Relaxed structures from a DFT study of the aqueous equilibrium [Fe(C2H7NO)(H2O)5]³⁺ ⇌ [Fe(C2H6NO)(H2O)4]²⁺ + H2O + H⁺; ligand, in any protonation state: ethanolamine

They can include metastable forms and fragments. Learned potentials proposed many of the starting structures.

A dissolved species (2 C, 1 Fe, 17 H, 1 N and 6 O atoms, charge +3, sextet), relaxed in B3LYP-D4 in a continuum of water:
27
pbc="F F F"
Fe -1.122 0.122 0.053
N 2.615 -0.625 -0.102
C 2.638 0.553 0.816
C 1.565 1.57 0.457
O 0.276 1.07 0.66
H 2.764 -0.344 -1.081
H 1.707 -1.13 -0.055
H 2.498 0.175 1.837
H 3.629 1.019 0.736
H 1.68 1.886 -0.597
H 1.719 2.457 1.095
O -0.5 0.288 -1.949
O -2.415 1.761 -0.098
O -0.082 -1.774 0.067
O -1.891 -0.365 1.93
O -2.773 -0.982 -0.723
H 3.356 -1.295 0.139
H 0.449 0.441 -2.098
H -0.768 -0.41 -2.57
H -3.219 1.689 -0.64
H -2.004 2.612 -0.326
H -0.213 -2.297 0.877
H -0.283 -2.373 -0.674
H -2.468 -1.145 2.003
H -1.265 -0.409 2.673
H -3.282 -0.589 -1.453
H -2.609 -1.905 -0.978

A dissolved species (2 C, 1 Fe, 19 H, 1 N and 7 O atoms, charge +3, sextet), relaxed in B3LYP-D4 in a continuum of water:
30
pbc="F F F"
Fe 0.294 1.035 0.054
N -0.699 -2.459 1.245
C -0.467 -2.921 -0.153
C -0.928 -1.906 -1.181
O -0.112 -0.726 -1.222
H -1.699 -2.302 1.428
H -0.374 -3.16 1.922
H 0.606 -3.129 -0.259
H -1.024 -3.857 -0.296
H -1.958 -1.583 -0.984
H -0.901 -2.379 -2.174
O 2.165 0.313 -0.995
O -1.912 0.882 0.014
O -0.561 2.675 1.269
O 0.577 -0.044 1.521
O 1.889 2.491 0.462
O -0.037 2.222 -1.643
H -0.192 -1.556 1.443
H 0.774 -0.931 -1.57
H 2.611 0.985 -1.538
H 2.84 -0.027 -0.384
H -2.301 0.75 -0.867
H -2.264 0.167 0.57
H -0.318 2.641 2.21
H -1.527 2.563 1.242
H 0.703 0.349 2.401
H 2.749 2.122 0.724
H 1.687 3.186 1.109
H -0.299 1.762 -2.459
H 0.675 2.836 -1.89

A dissolved species (2 C, 1 Fe, 17 H, 1 N and 6 O atoms, charge +3, sextet), relaxed in B3LYP-D4 in a continuum of water:
27
pbc="F F F"
Fe -0.012 -0.596 -1.056
N 0.587 1.019 2.958
C 0.229 2.16 2.062
C -0.548 1.667 0.854
O 0.225 0.771 0.106
H -0.25 0.547 3.33
H 1.146 1.332 3.764
H 1.169 2.64 1.76
H -0.372 2.868 2.646
H -0.819 2.543 0.238
H -1.487 1.18 1.175
O 1.867 -1.518 -0.834
O -1.984 -0.038 -1.612
O -0.841 -1.856 0.394
O -0.401 -2.198 -2.424
O 0.701 0.418 -2.729
H 1.142 0.311 2.456
H 1.925 -2.172 -0.116
H 2.624 -0.918 -0.712
H -2.612 0.001 -0.87
H -2.042 0.827 -2.052
H -0.847 -2.816 0.237
H -0.561 -1.722 1.315
H 0.116 -3.012 -2.306
H -1.327 -2.476 -2.521
H 1.331 1.145 -2.585
H 1.04 -0.105 -3.476

A dissolved species (2 C, 1 Fe, 17 H, 1 N and 6 O atoms, charge +3, sextet), relaxed in B3LYP-D4 in a continuum of water:
27
pbc="F F F"
Fe -1.023 0.013 0.601
N 1.437 0.99 -2.142
C 2.46 0.358 -1.258
C 1.905 -0.81 -0.467
O 1.02 -0.392 0.594
H 1.145 0.349 -2.892
H 1.813 1.833 -2.594
H 2.845 1.137 -0.585
H 3.282 0.006 -1.895
H 2.739 -1.364 -0.017
H 1.325 -1.492 -1.102
O -1.176 -1.604 1.992
O -1.35 -1.474 -0.806
O -0.871 1.377 -0.633
O -3.092 0.143 0.889
O -0.748 1.218 2.266
H 1.517 0.051 1.303
H -0.357 -1.863 2.448
H -1.86 -1.532 2.678
H -1.042 -1.309 -1.714
H -1.097 -2.386 -0.581
H -1.662 1.798 -1.008
H 0.57 1.261 -1.611
H -3.642 -0.184 0.156
H -3.444 1.019 1.125
H -0.249 2.045 2.155
H -0.446 0.811 3.096

A dissolved species (2 C, 1 Fe, 17 H, 1 N and 6 O atoms, charge +3, sextet), relaxed in B3LYP-D4 in a continuum of water:
27
pbc="F F F"
Fe -0.396 -0.988 -0.605
N 0.357 3.009 1.284
C 0.862 1.908 2.159
C 1.18 0.673 1.336
O 0.031 0.205 0.687
H 1.062 3.301 0.592
H 0.102 3.841 1.834
H 0.08 1.7 2.901
H 1.762 2.273 2.671
H 1.581 -0.101 2.015
H 1.965 0.901 0.591
O 1.373 -2.147 -0.387
O -2.244 -0.171 -1.196
O -1.405 -2.316 0.637
O -0.775 -2.435 -2.141
O 0.579 0.101 -2.103
H -0.482 2.716 0.763
H 1.453 -2.605 0.468
H 2.196 -1.639 -0.491
H -2.857 0.071 -0.48
H -2.184 0.609 -1.774
H -2.034 -2.938 0.234
H -1.822 -1.973 1.446
H -1.357 -2.158 -2.869
H 0.002 -2.844 -2.556
H 0.637 1.064 -1.985
H 0.334 -0.056 -3.031

A dissolved species (2 C, 1 Fe, 17 H, 1 N and 6 O atoms, charge +3, sextet), relaxed in B3LYP-D4 in a continuum of water:
27
pbc="F F F"
Fe -0.93 -0.003 0.587
N 1.544 0.973 -2.142
C 2.563 0.346 -1.25
C 2.004 -0.818 -0.457
O 1.111 -0.394 0.595
H 1.253 0.327 -2.889
H 1.921 1.813 -2.598
H 2.944 1.128 -0.579
H 3.388 -0.009 -1.881
H 2.836 -1.368 0.004
H 1.429 -1.505 -1.09
O -1.054 -1.63 1.967
O -1.242 -1.48 -0.829
O -0.766 1.366 -0.641
O -3.001 0.124 0.878
O -0.645 1.19 2.261
H 1.601 0.059 1.304
H -0.247 -1.848 2.462
H -1.777 -1.608 2.617
H -1.625 -1.227 -1.686
H -1.671 -2.308 -0.554
H -1.556 1.78 -1.026
H 0.675 1.246 -1.615
H -3.552 -0.185 0.138
H -3.353 0.994 1.136
H -1.014 0.899 3.113
H -0.836 2.14 2.178

A dissolved species with 12 outer waters (2 C, 1 Fe, 41 H, 1 N and 18 O atoms, charge +3, sextet), relaxed in B3LYP-D4 in a continuum of water:
63
pbc="F F F"
Fe -0.504 -0.301 0.663
N 3.092 -0.005 0.275
C 2.982 0.966 1.404
C 1.633 1.672 1.435
O 0.571 0.796 1.719
H 2.931 0.448 -0.634
H 2.392 -0.775 0.36
H 3.152 0.403 2.331
H 3.783 1.708 1.283
H 1.46 2.195 0.479
H 1.695 2.438 2.226
O 0.386 0.315 -1.085
O -2.065 1.025 0.417
O 0.962 -1.849 0.627
O -1.439 -1.173 2.309
O -1.724 -1.643 -0.472
H 4.026 -0.43 0.247
H 0.228 1.231 -1.44
H 0.624 -0.288 -1.839
H -2.592 0.834 -0.408
H -1.832 1.994 0.398
H 1.116 -2.311 1.498
H 0.797 -2.539 -0.066
H -1.491 -2.17 2.255
H -0.936 -0.987 3.136
H -2.284 -1.15 -1.125
H -1.209 -2.328 -0.959
O -1.287 -3.841 2.348
H -1.268 -4.241 1.465
H -0.345 -3.77 2.617
O -1.902 1.601 -3.758
H -1.377 1.07 -4.376
H -1.24 2.069 -3.197
O 0.184 -3.291 -1.493
H 0.268 -4.218 -1.758
H 0.596 -2.737 -2.202
O -0.09 4.662 2.341
H 0.069 3.977 3.009
H 0.797 4.973 2.098
O 0.533 -0.521 4.097
H 0.554 -0.026 4.929
H 0.698 0.125 3.367
O 1.217 -1.334 -3.027
H 2.206 -1.264 -2.999
H 0.957 -1.17 -3.946
O 1.26 -2.946 3.046
H 1.125 -2.141 3.601
H 2.101 -3.337 3.324
O -3.174 0.143 -1.838
H -2.759 0.628 -2.596
H -4.141 0.081 -2.021
O -0.136 2.768 -1.978
H 0.599 3.339 -2.246
H -0.567 3.206 -1.201
O -1.436 3.622 0.237
H -0.931 4.008 1.001
H -2.203 4.199 0.106
O 3.919 -1.149 -2.818
H 4.231 -0.243 -2.661
H 4.252 -1.656 -2.061
O -5.872 -0.03 -2.35
H -6.175 -0.945 -2.467
H -6.419 0.314 -1.626

A dissolved species with 12 outer waters (2 C, 1 Fe, 41 H, 1 N and 18 O atoms, charge +3, sextet), relaxed in B3LYP-D4 in a continuum of water:
63
pbc="F F F"
Fe 0.086 -0.351 0.394
N 1.852 0.133 -2.733
C 3.121 -0.177 -2.02
C 2.921 -1.095 -0.827
O 2.145 -0.487 0.215
H 1.429 -0.714 -3.127
H 2.029 0.802 -3.517
H 3.561 0.778 -1.705
H 3.804 -0.658 -2.733
H 3.909 -1.355 -0.42
H 2.409 -2.022 -1.116
O 0.276 -2.056 1.678
O -0.224 -1.724 -1.146
O 0.027 1.078 -0.836
O -2.001 -0.385 0.748
O 0.306 0.791 2.061
H 2.621 0.335 0.575
H 1.014 -1.954 2.345
H -0.543 -2.187 2.218
H -1.128 -1.615 -1.537
H -0.096 -2.681 -0.909
H -0.84 1.315 -1.241
H 1.142 0.562 -2.088
H -2.464 -0.715 -0.068
H -2.344 0.544 0.887
H 0.08 0.424 2.96
H 0.001 1.738 2.026
O -2.75 -1.035 -1.741
H -2.801 -0.087 -1.995
H -3.538 -1.493 -2.121
O 2.428 2.04 -4.748
H 3.172 1.784 -5.318
H 1.697 2.204 -5.365
O -2.501 1.712 -1.807
H -2.785 2.024 -0.918
H -2.655 2.447 -2.419
O 0.402 -4.131 -0.153
H 0.421 -3.611 0.68
H -0.296 -4.793 -0.028
O -0.492 3.33 1.747
H 0.192 3.55 1.068
H -0.394 3.975 2.464
O -2.06 -1.908 3.06
H -2.365 -1.388 2.285
H -2.732 -2.586 3.228
O -4.941 -2.294 -2.799
H -4.718 -2.941 -3.488
H -5.457 -2.8 -2.151
O 2.031 -1.698 3.659
H 2.743 -1.08 3.434
H 1.365 -1.157 4.138
O 1.42 3.233 -0.17
H 0.912 2.451 -0.53
H 1.587 3.825 -0.918
O -0.272 -0.329 4.42
H -1.024 -0.906 4.152
H -0.585 0.209 5.163
O -2.815 2.158 0.891
H -2.055 2.691 1.229
H -3.591 2.428 1.404
O 3.341 1.68 0.997
H 3.3 1.818 1.956
H 2.729 2.354 0.608

A dissolved species (2 C, 1 Fe, 16 H, 1 N and 6 O atoms, charge +2, sextet), relaxed in B3LYP-D4 in a continuum of water:
26
pbc="F F F"
Fe -0.232 0.802 0.562
N 1.544 -1.993 -0.9
C 0.184 -2.606 -0.93
C -0.903 -1.572 -1.193
O -1.076 -0.68 -0.128
H 2.263 -2.702 -0.713
H 1.777 -1.562 -1.804
H 0.025 -3.098 0.04
H 0.174 -3.368 -1.722
H -0.67 -1.022 -2.125
H -1.843 -2.126 -1.367
O -0.955 0.674 2.563
O 0.41 1.55 -1.355
O 1.448 -0.013 0.943
O 0.541 2.766 1.219
O -1.957 2.052 0.207
H -2.819 1.605 0.22
H 2.182 0.578 1.168
H -0.605 -0.078 3.07
H 1.243 3.123 0.65
H -0.317 1.704 -1.982
H -1.922 0.635 2.659
H 0.907 2.77 2.118
H -2.049 2.839 0.768
H 1.03 0.959 -1.813
H 1.621 -1.238 -0.155

A dissolved species (2 C, 1 Fe, 14 H, 1 N and 5 O atoms, charge +2, sextet), relaxed in B3LYP-D4 in a continuum of water:
23
pbc="F F F"
Fe 0.383 0.481 0.227
N -0.424 -1.291 -0.697
C -1.88 -1.034 -0.819
C -2.32 -0.307 0.449
O -1.377 0.705 0.741
H -0.008 -1.512 -1.606
H -0.245 -2.095 -0.087
H -2.029 -0.385 -1.694
H -2.449 -1.964 -0.971
H -2.364 -1.012 1.301
H -3.324 0.131 0.322
O 0.26 1.575 -1.567
O 0.94 -0.482 2.013
O 1.248 2.217 1.038
O 2.32 -0.108 -0.503
H -0.615 1.612 -1.988
H 0.894 1.339 -2.266
H 0.226 -0.893 2.529
H 1.664 -1.13 1.976
H 1.84 2.116 1.802
H 1.677 2.845 0.433
H 2.509 -1.053 -0.631
H 3.074 0.245 -0.001

A dissolved species (2 C, 1 Fe, 16 H, 1 N and 6 O atoms, charge +2, sextet), relaxed in B3LYP-D4 in a continuum of water:
26
pbc="F F F"
Fe 0.847 0.389 -0.083
N -2.074 -1.456 1.056
C -2.737 -0.132 0.87
C -2.164 0.635 -0.315
O -0.856 1.082 -0.095
H -2.223 -2.063 0.24
H -2.457 -1.948 1.871
H -3.81 -0.312 0.715
H -2.602 0.436 1.801
H -2.21 0.001 -1.221
H -2.825 1.503 -0.489
O 0.477 -0.956 -1.724
O 1.491 1.793 -1.594
O 1.686 1.812 1.264
O 2.951 -0.256 -0.37
O 0.579 -0.965 1.228
H 0.963 -0.752 -2.541
H 0.667 -1.888 -1.53
H 0.809 2.079 -2.223
H 2.266 1.546 -2.124
H 2.026 1.443 2.097
H 2.398 2.371 0.908
H 3.055 -1.162 -0.705
H 3.489 -0.217 0.438
H 1.277 -1.629 1.332
H -1.023 -1.355 1.192

A dissolved species (2 C, 1 Fe, 14 H, 1 N and 5 O atoms, charge +2, sextet), relaxed in B3LYP-D4 in a continuum of water:
23
pbc="F F F"
Fe 0.763 -0.61 -0.296
N -0.405 -0.318 1.478
C -1.079 1 1.475
C -1.636 1.259 0.092
O -0.539 1.043 -0.822
H -1.092 -1.077 1.525
H 0.194 -0.417 2.302
H -0.329 1.763 1.729
H -1.885 1.041 2.223
H -2.451 0.557 -0.15
H -2.001 2.292 -0.002
O 2.112 0.891 0.282
O 1.774 -2.02 0.284
O 1.572 -0.374 -2.227
O -0.717 -1.805 -1.201
H -0.84 1.079 -1.745
H 1.742 1.775 0.446
H 2.691 0.688 1.037
H 1.623 -2.485 1.123
H 1.004 -0.635 -2.972
H 1.929 0.503 -2.449
H -0.814 -2.708 -0.855
H -1.616 -1.441 -1.279

A dissolved species (2 C, 1 Fe, 14 H, 1 N and 5 O atoms, charge +2, sextet), relaxed in B3LYP-D4 in a continuum of water:
23
pbc="F F F"
Fe 0.466 0.064 -1.111
N 0.222 -0.184 2.487
C -1.101 -0.737 2.068
C -1.758 0.089 0.971
O -1.138 -0.027 -0.282
H 0.131 0.782 2.83
H 0.625 -0.739 3.252
H -1.751 -0.749 2.953
H -0.934 -1.77 1.734
H -2.802 -0.26 0.882
H -1.791 1.153 1.273
O -0.115 0.421 -3.107
O 1.746 -0.231 0.22
O 0.833 -1.831 -1.959
O 0.97 2.118 -1.157
H -0.484 1.294 -3.325
H 0.528 0.218 -3.808
H 2.659 0.079 0.108
H 0.916 -0.181 1.689
H 1.121 -2.516 -1.331
H 0.132 -2.231 -2.5
H 1.168 2.508 -0.288
H 0.358 2.732 -1.597

A dissolved species (2 C, 1 Fe, 14 H, 1 N and 5 O atoms, charge +2, sextet), relaxed in B3LYP-D4 in a continuum of water:
23
pbc="F F F"
Fe 0.366 -0.595 -0.955
N 0.383 1.271 2.127
C -0.879 0.493 2.305
C -1.697 0.408 1.024
O -1.132 -0.428 0.049
H 0.188 2.238 1.835
H 0.909 1.323 3.008
H -1.471 0.994 3.083
H -0.601 -0.509 2.657
H -2.69 0.013 1.297
H -1.848 1.423 0.608
O -0.44 -1.362 -2.745
O 1.77 0.006 0.129
O 0.965 -2.597 -0.716
O 0.476 1.193 -2.076
H -1.091 -0.802 -3.202
H 0.183 -1.662 -3.429
H 2.58 0.354 -0.275
H 1.015 0.837 1.398
H 1.902 -2.74 -0.499
H 0.73 -3.259 -1.388
H -0.256 1.402 -2.681
H 0.638 1.997 -1.553

A dissolved species (2 C, 1 Fe, 14 H, 1 N and 5 O atoms, charge +2, sextet), relaxed in B3LYP-D4 in a continuum of water:
23
pbc="F F F"
Fe -0.858 0.281 1.044
N 1.384 0.685 -1.888
C 1.469 -0.802 -1.952
C 0.218 -1.48 -1.428
O 0.054 -1.33 -0.004
H 2.265 1.117 -2.194
H 0.641 1.044 -2.502
H 1.622 -1.089 -3.001
H 2.351 -1.109 -1.372
H 0.274 -2.552 -1.661
H -0.689 -1.063 -1.885
O -1.642 1.545 2.553
O 0.627 1.35 0.675
O -0.971 -1.13 2.555
O -2.307 0.424 -0.063
H 1.173 1.023 -0.907
H 0.78 -1.772 0.469
H -1.004 1.95 3.166
H -2.199 2.272 2.225
H 0.559 2.292 0.899
H -1.01 -0.831 3.48
H -0.421 -1.932 2.539
H -2.318 1.11 -0.75

A dissolved species (2 C, 1 Fe, 16 H, 1 N and 6 O atoms, charge +2, sextet), relaxed in B3LYP-D4 in a continuum of water:
26
pbc="F F F"
Fe -0.959 -0.994 -0.386
N 1.516 1.805 1.101
C 2.161 0.46 1.071
C 2.196 -0.113 -0.333
O 0.897 -0.118 -0.954
H 1.932 2.457 0.422
H 0.5 1.712 0.9
H 1.588 -0.18 1.752
H 3.188 0.56 1.447
H 2.872 0.463 -0.979
H 2.553 -1.15 -0.278
O -0.917 -2.318 -1.703
O -1.206 0.847 0.89
O -0.351 -1.804 1.186
O -3.028 -1.377 0.009
O -1.767 0.451 -1.835
H 1.604 2.235 2.031
H 0.82 0.597 -1.605
H -0.136 -2.334 -2.277
H -1.383 0.617 1.817
H -1.923 1.452 0.635
H -0.106 -2.737 1.094
H -3.646 -0.781 -0.446
H -3.281 -1.357 0.947
H -1.551 1.394 -1.75
H -1.571 0.217 -2.757

A dissolved species (2 C, 1 Fe, 16 H, 1 N and 6 O atoms, charge +2, sextet), relaxed in B3LYP-D4 in a continuum of water:
26
pbc="F F F"
Fe -0.459 0.262 0.816
N 1.285 -1.609 -1.72
C 0.258 -1.01 -2.622
C -0.122 0.402 -2.196
O -0.814 0.437 -0.979
H 1.534 -2.558 -2.025
H 2.151 -1.055 -1.723
H -0.619 -1.672 -2.603
H 0.671 -0.994 -3.64
H 0.789 1.028 -2.139
H -0.759 0.821 -2.995
O -0.072 0.399 2.994
O -2.406 -0.315 1.462
O 0.248 -1.507 0.779
O -1.178 2.256 1.221
O 1.494 1.166 0.667
H 0.861 0.298 3.245
H -0.554 -0.261 3.52
H -2.703 -1.183 1.143
H -3.119 0.309 1.244
H 0.698 -1.816 1.58
H 0.941 -1.665 -0.714
H -0.875 2.672 2.045
H -1.039 2.912 0.518
H 2.215 0.636 1.046
H 1.573 2.046 1.072

A dissolved species (2 C, 1 Fe, 16 H, 1 N and 6 O atoms, charge +2, sextet), relaxed in B3LYP-D4 in a continuum of water:
26
pbc="F F F"
Fe 0.481 0.861 -0.415
N -0.539 -2.696 -0.058
C -1.789 -1.894 0.051
C -1.747 -0.928 1.219
O -0.595 -0.063 1.176
H -0.639 -3.434 -0.765
H -0.292 -3.156 0.829
H -1.913 -1.364 -0.902
H -2.638 -2.578 0.188
H -1.722 -1.469 2.175
H -2.652 -0.305 1.187
O 1.895 1.937 -1.61
O 1.943 0.983 1.225
O -0.962 1.108 -1.564
O -0.087 2.773 0.475
O 1.238 -0.812 -0.893
H -0.004 -0.23 1.928
H 2.783 2.006 -1.221
H 1.634 2.847 -1.835
H 2.743 0.459 1.058
H 2.254 1.851 1.531
H -1.096 0.41 -2.224
H -0.697 3.282 -0.085
H 0.625 3.391 0.711
H 0.263 -2.067 -0.362
H 1.515 -0.912 -1.817

A dissolved species (2 C, 1 Fe, 14 H, 1 N and 5 O atoms, charge +2, sextet), relaxed in B3LYP-D4 in a continuum of water:
23
pbc="F F F"
Fe 0.353 0.142 -0.384
N -1.193 -0.923 0.674
C -1.114 -0.436 2.072
C -0.831 1.063 2.014
O 0.17 1.299 1.044
H -1.098 -1.941 0.629
H -2.1 -0.691 0.256
H -0.277 -0.956 2.558
H -2.035 -0.652 2.635
H -1.745 1.618 1.725
H -0.506 1.44 2.998
O 1.854 -1.06 0.466
O 1.9 1.114 -1.441
O -1.007 1.172 -1.613
O 0.259 -1.404 -1.871
H 2.415 -1.579 -0.135
H 2.451 -0.634 1.104
H 1.683 1.517 -2.298
H 2.739 0.638 -1.563
H -1.108 2.125 -1.451
H -0.931 1.06 -2.576
H 0.74 -1.2 -2.691
H -0.619 -1.714 -2.151

A dissolved species (2 C, 1 Fe, 14 H, 1 N and 5 O atoms, charge +2, sextet), relaxed in B3LYP-D4 in a continuum of water:
23
pbc="F F F"
Fe -0.108 0.143 -0.845
N 0.099 -1.727 0.161
C 0.674 -1.553 1.514
C 0.016 -0.361 2.176
O 0.129 0.728 1.234
H 0.677 -2.358 -0.401
H -0.831 -2.155 0.215
H 0.53 -2.454 2.129
H 1.753 -1.377 1.401
H 0.527 -0.097 3.113
H -1.049 -0.554 2.381
O 1.978 0.347 -0.909
O -0.303 -0.497 -2.546
O -2.164 0.224 -0.424
O -0.21 2.24 -1.171
H -0.353 1.513 1.543
H 2.386 0.976 -0.29
H 2.382 0.508 -1.778
H -0.455 0.089 -3.306
H -2.464 0.852 0.255
H -2.765 0.325 -1.182
H -1.001 2.559 -1.638
H 0.552 2.63 -1.632

A dissolved species with 12 outer waters (2 C, 1 Fe, 40 H, 1 N and 18 O atoms, charge +2, sextet), relaxed in B3LYP-D4 in a continuum of water:
62
pbc="F F F"
Fe -0.678 -0.155 0.001
N 0.4 -3.575 -0.623
C -1.067 -3.838 -0.671
C -1.837 -2.663 -1.256
O -1.899 -1.554 -0.393
H 0.901 -4.356 -0.183
H 0.786 -3.462 -1.568
H -1.398 -4.044 0.356
H -1.23 -4.735 -1.283
H -1.391 -2.378 -2.228
H -2.862 -3.02 -1.461
O -1.445 0.158 1.981
O 0.066 -0.124 -1.952
O 0.778 -1.256 0.644
O 0.413 1.63 0.369
O -2.185 1.302 -0.61
H -3.086 0.908 -0.581
H 1.697 -0.932 0.514
H -0.874 -0.315 2.635
H 1.087 1.951 -0.282
H -0.295 0.616 -2.504
H -2.396 -0.102 2.162
H 0.848 1.655 1.254
H -2.224 2.155 -0.09
H 1.059 -0.114 -2.056
H 0.619 -2.679 -0.076
O -2.337 3.611 0.733
H -1.786 4.286 0.309
H -1.907 3.432 1.603
O 1.478 1.723 2.936
H 1.299 0.793 3.198
H 0.67 2.215 3.192
O -1.162 2.702 3.054
H -1.679 2.8 3.868
H -1.344 1.788 2.732
O 0.663 -0.931 3.277
H 0.809 -1.24 2.34
H 0.782 -1.698 3.856
O 3.703 2.038 1.23
H 3.315 2.379 0.397
H 2.961 2.046 1.87
O 3.482 -0.537 0.369
H 4.155 -1.13 0.731
H 3.663 0.363 0.749
O 2.712 -0.017 -2.18
H 3.126 -0.332 -1.342
H 3.217 -0.405 -2.934
O -1.184 1.977 -3.1
H -1.772 1.785 -3.847
H -1.742 1.874 -2.297
O 2.4 2.5 -1.242
H 2.592 1.684 -1.768
H 2.272 3.219 -1.879
O -4.295 -0.431 -0.275
H -3.476 -0.994 -0.374
H -4.956 -0.782 -0.889
O -4.015 -0.35 2.422
H -4.2 -1.209 2.831
H -4.315 -0.436 1.485
O 4.035 -1.044 -4.355
H 4.954 -0.741 -4.432
H 4.096 -2.012 -4.365

A dissolved species with 12 outer waters (2 C, 1 Fe, 38 H, 1 N and 17 O atoms, charge +2, sextet), relaxed in B3LYP-D4 in a continuum of water:
59
pbc="F F F"
Fe -0.534 -0.375 0.441
N -1.833 -1.839 -0.478
C -3.132 -1.153 -0.652
C -3.399 -0.348 0.614
O -2.22 0.353 0.979
H -1.472 -2.188 -1.368
H -1.926 -2.646 0.146
H -3.039 -0.478 -1.515
H -3.949 -1.864 -0.851
H -3.689 -1.024 1.44
H -4.227 0.361 0.452
O -0.36 0.615 -1.348
O -0.383 -1.473 2.193
O 0.592 1.148 1.293
O 1.125 -1.453 -0.298
H -0.987 1.356 -1.6
H -0.156 0.056 -2.138
H -0.842 -1.002 2.934
H 0.491 -1.813 2.529
H 1.323 0.824 1.884
H 1.048 1.728 0.624
H 1.421 -2.32 0.076
H 1.946 -0.878 -0.288
O -2.538 3.016 0.741
H -1.833 3.467 1.23
H -2.39 2.049 0.909
O 2.004 -2.392 2.982
H 2.084 -2.936 3.779
H 2.266 -2.96 2.214
O 3.3 0.088 -0.132
H 2.975 0.962 -0.445
H 3.282 0.164 0.85
O 2.033 2.566 -0.497
H 2.543 3.295 -0.114
H 1.537 2.96 -1.264
O 0.417 -1.353 -3.028
H 0.832 -1.625 -2.182
H 1.156 -1.193 -3.635
O 2.496 -3.595 0.63
H 3.321 -3.277 0.179
H 2.393 -4.532 0.405
O 2.753 0.183 2.579
H 3.221 0.614 3.31
H 2.584 -0.751 2.857
O -1.955 0.14 3.707
H -1.483 0.886 4.107
H -2.159 0.43 2.787
O -1.875 2.693 -1.882
H -2.17 2.918 -0.963
H -2.689 2.477 -2.397
O 0.612 3.682 -2.528
H 0.862 3.342 -3.401
H -0.318 3.38 -2.392
O 4.613 -2.353 -0.531
H 4.777 -2.57 -1.461
H 4.242 -1.444 -0.54
O -4.138 1.978 -3.265
H -3.944 1.387 -4.01
H -4.612 2.724 -3.666
